Relaxed point defects in RbNa2 (P63/mmc)

Each is one defect in a periodic cell, named by the atoms that it adds and removes. Nearby atoms may have rearranged, and its site needn't be the most stable one. Unless it was free, the lattice is the bulk crystal's, which may come from another functional.

Cu in place of one Rb atom (CuNa32Rb15, net moment 0.2 μB), relaxed in r2SCAN:
48
Lattice="0 0 12.6762 15.2924 0 0 -7.6462 13.2436 0" pbc="T T T"
Na -0.04 13.22 0.01
Na 3.746 6.577 0.084
Rb 7.618 4.35 0.745
Rb 3.753 11.044 0.745
Rb -3.788 11.056 0.731
Cu 1.533 5.295 1.578
Na 13.343 1.036 3.146
Na 1.857 1.151 3.136
Na 11.392 4.415 3.146
Na -1.898 7.655 3.136
Na 5.774 7.748 3.141
Na 9.58 7.723 3.131
Na 7.655 11.057 3.131
Na 5.704 1.107 3.179
Na 9.522 1.083 3.151
Na 3.815 4.485 3.176
Na 1.968 7.683 3.176
Na -0.012 11.008 3.179
Rb 0.058 4.448 5
Rb 7.62 4.409 5.543
Rb -3.838 11.028 5.523
Rb 3.806 11.016 5.543
Na 15.28 0.011 6.276
Na 11.473 6.605 6.276
Na 3.835 6.629 6.362
Na -0.018 13.233 6.367
Rb 11.46 2.202 7.082
Rb 7.644 8.828 7.124
Rb 3.799 2.199 7.178
Rb -0.019 8.812 7.178
Na -0.054 2.196 9.328
Na -1.948 5.476 9.328
Na 1.866 5.492 9.368
Na 5.675 5.509 9.546
Na 9.547 5.498 9.469
Na -3.819 8.786 9.507
Na 3.785 8.781 9.546
Na 5.712 12.141 9.469
Na -5.77 12.165 9.507
Na 7.598 2.178 9.568
Na -1.932 12.128 9.568
Na 1.862 12.112 9.568
Rb 11.707 2.344 11.946
Rb 7.603 8.804 11.882
Rb 3.251 2.579 12.135
Rb 0.036 8.148 12.135
Na 11.371 6.614 12.637
Na 7.59 13.163 12.637

Cu in place of one Na atom (CuNa31Rb16, net moment 0.3 μB), relaxed in r2SCAN:
48
Lattice="0 0 12.6762 15.2924 0 0 -7.6462 13.2436 0" pbc="T T T"
Na 7.608 0.049 0.042
Na -3.799 6.619 0.014
Na 7.621 13.24 0.008
Na 3.89 6.365 0.27
Rb 3.793 10.966 0.795
Rb -3.807 11.092 0.81
Rb 0.106 4.383 0.85
Rb 7.551 4.461 0.878
Na 1.855 1.144 3.168
Na 9.475 1.109 3.17
Na 13.331 1.058 3.17
Na 5.452 1.694 3.17
Na 11.482 4.425 3.17
Cu 4.178 4.865 3.183
Na 2.099 7.416 3.173
Na 5.723 7.508 3.173
Na -1.856 7.731 3.171
Na 9.63 7.747 3.172
Na 7.614 11.016 3.17
Na -0.026 11.095 3.17
Rb 0.11 4.382 5.488
Rb 7.551 4.461 5.465
Rb 3.794 10.967 5.546
Rb -3.807 11.093 5.531
Na 3.891 6.363 6.075
Na 7.61 0.048 6.3
Na -3.798 6.619 6.328
Na 7.621 13.24 6.332
Rb 11.447 2.213 7.101
Rb 3.816 2.253 7.071
Rb 0.031 8.802 7.101
Rb 7.654 8.828 7.123
Na 0.008 2.204 9.508
Na 7.625 2.215 9.509
Na -1.892 5.516 9.508
Na 1.947 5.517 9.509
Na 5.732 5.522 9.511
Na 9.561 5.526 9.509
Na 3.832 8.74 9.509
Na -3.803 8.826 9.509
Na 1.876 12.13 9.509
Na 5.726 12.125 9.508
Na -5.738 12.164 9.508
Na -1.898 12.159 9.509
Rb 3.814 2.25 11.94
Rb 11.446 2.212 11.915
Rb 0.031 8.803 11.919
Rb 7.652 8.828 11.897
